Relaxed crystal structures

LiN (Immm), relaxed in r2SCAN:
{"group": "Immm", "cell": {"a": 2.929, "b": 4.671, "c": 10.698}, "sites": [["Li", "4j", 0.5, 0, 0.2394], ["Li", "4g", 0, 0.2581, 0], ["N", "8l", 0, 0.1357, 0.6271]]}

LiNb2N3 (Immm), relaxed in r2SCAN:
{"group": "Immm", "cell": {"a": 3.078, "b": 9.237, "c": 4.237}, "sites": [["Li", "2a", 0, 0, 0], ["Nb", "4g", 0, 0.3395, 0], ["N", "2c", 0.5, 0.5, 0], ["N", "4h", 0, 0.3306, 0.5]]}

LiTa2N3 (Immm), relaxed in r2SCAN:
{"group": "Immm", "cell": {"a": 3.065, "b": 9.224, "c": 4.225}, "sites": [["Li", "2a", 0, 0, 0], ["Ta", "4g", 0, 0.3399, 0], ["N", "2c", 0.5, 0.5, 0], ["N", "4h", 0, 0.3309, 0.5]]}

LiTiNbN3 (Imm2), relaxed in r2SCAN:
{"group": "Imm2", "cell": {"a": 3.022, "b": 4.176, "c": 9.185}, "sites": [["Li", "2a", 0, 0, 0], ["Ti", "2a", 0, 0, 0.3463], ["Nb", "2a", 0, 0, 0.6661], ["N", "2b", 0, 0.5, 0.0021], ["N", "2b", 0, 0.5, 0.3304], ["N", "2b", 0, 0.5, 0.6825]]}

Li2TiNb3N6 (Pmm2), relaxed in r2SCAN:
{"group": "Pmm2", "cell": {"a": 3.047, "b": 4.209, "c": 9.222}, "sites": [["Li", "1a", 0, 0, 0], ["Li", "1d", 0.5, 0.5, 0.4874], ["Ti", "1a", 0, 0, 0.3389], ["Nb", "1a", 0, 0, 0.6542], ["Nb", "1d", 0.5, 0.5, 0.8335], ["Nb", "1d", 0.5, 0.5, 0.1584], ["N", "1b", 0, 0.5, -0.0034], ["N", "1b", 0, 0.5, 0.3202], ["N", "1b", 0, 0.5, 0.6636], ["N", "1c", 0.5, 0, 0.491], ["N", "1c", 0.5, 0, 0.826], ["N", "1c", 0.5, 0, 0.1728]]}

LiZrNbN3 (Imm2), relaxed in PBEsol:
{"group": "Imm2", "cell": {"a": 3.117, "b": 4.266, "c": 9.559}, "sites": [["Li", "2a", 0, 0, 0], ["Zr", "2a", 0, 0, 0.3313], ["Nb", "2a", 0, 0, 0.6489], ["N", "2b", 0, 0.5, -0.0068], ["N", "2b", 0, 0.5, 0.3017], ["N", "2b", 0, 0.5, 0.6575]]}

Li2Zr2NbN4 (R-3m), relaxed in r2SCAN:
{"group": "R-3m", "cell": {"a": 3.233, "c": 31.718}, "sites": [["Nb", "3a", 0, 0, 0], ["Zr", "6c", 0, 0, 0.4137], ["Li", "6c", 0, 0, 0.1869], ["N", "6c", 0, 0, 0.2929], ["N", "6c", 0, 0, 0.1192]]}

Li2Zr2NbN4 (R-3m), relaxed in PBEsol:
{"group": "R-3m", "cell": {"a": 3.208, "c": 31.61}, "sites": [["Nb", "3a", 0, 0, 0], ["Zr", "6c", 0, 0, 0.4134], ["Li", "6c", 0, 0, 0.1872], ["N", "6c", 0, 0, 0.2935], ["N", "6c", 0, 0, 0.119]]}

Li2Ti4N5 (P-3m1), relaxed in PBEsol:
{"group": "P-3m1", "cell": {"a": 2.998, "c": 12.687}, "sites": [["N", "1a", 0, 0, 0], ["Ti", "2d", "1/3", "2/3", 0.095], ["N", "2d", "1/3", "2/3", 0.8097], ["Ti", "2c", 0, 0, 0.2862], ["N", "2d", "1/3", "2/3", 0.3766], ["Li", "2d", "1/3", "2/3", 0.5567]]}

Li2Ti4N5 (P-3m1), relaxed in r2SCAN:
{"group": "P-3m1", "cell": {"a": 3.018, "c": 12.725}, "sites": [["N", "1a", 0, 0, 0], ["Ti", "2d", "1/3", "2/3", 0.0954], ["N", "2d", "1/3", "2/3", 0.8089], ["Ti", "2c", 0, 0, 0.2876], ["N", "2d", "1/3", "2/3", 0.3777], ["Li", "2d", "1/3", "2/3", 0.5556]]}

Li2Ti4N5 (C2/m), relaxed in r2SCAN:
{"group": "C2/m", "cell": {"a": 5.184, "b": 8.853, "c": 5.17, "beta": 106.79}, "sites": [["N", "4g", 0, 0.1884, 0], ["N", "2c", 0, 0, 0.5], ["N", "4h", 0, 0.322, 0.5], ["Li", "4i", 0.257, 0, 0.2682], ["Ti", "8j", 0.2801, 0.3278, 0.2609]]}

Li2Ti4N5 (P-3m1), relaxed in r2SCAN:
{"group": "P-3m1", "cell": {"a": 3.019, "c": 25.427}, "sites": [["Ti", "1a", 0, 0, 0], ["N", "2d", "1/3", "2/3", 0.0452], ["Li", "2d", "1/3", "2/3", 0.9213], ["Li", "2d", "1/3", "2/3", 0.1343], ["N", "2d", "1/3", "2/3", 0.8321], ["Ti", "2c", 0, 0, 0.2129], ["N", "2d", "1/3", "2/3", 0.2611], ["Ti", "2d", "1/3", "2/3", 0.691], ["N", "2c", 0, 0, 0.357], ["Ti", "2d", "1/3", "2/3", 0.4044], ["N", "2d", "1/3", "2/3", 0.5478], ["Ti", "1b", 0, 0, 0.5]]}
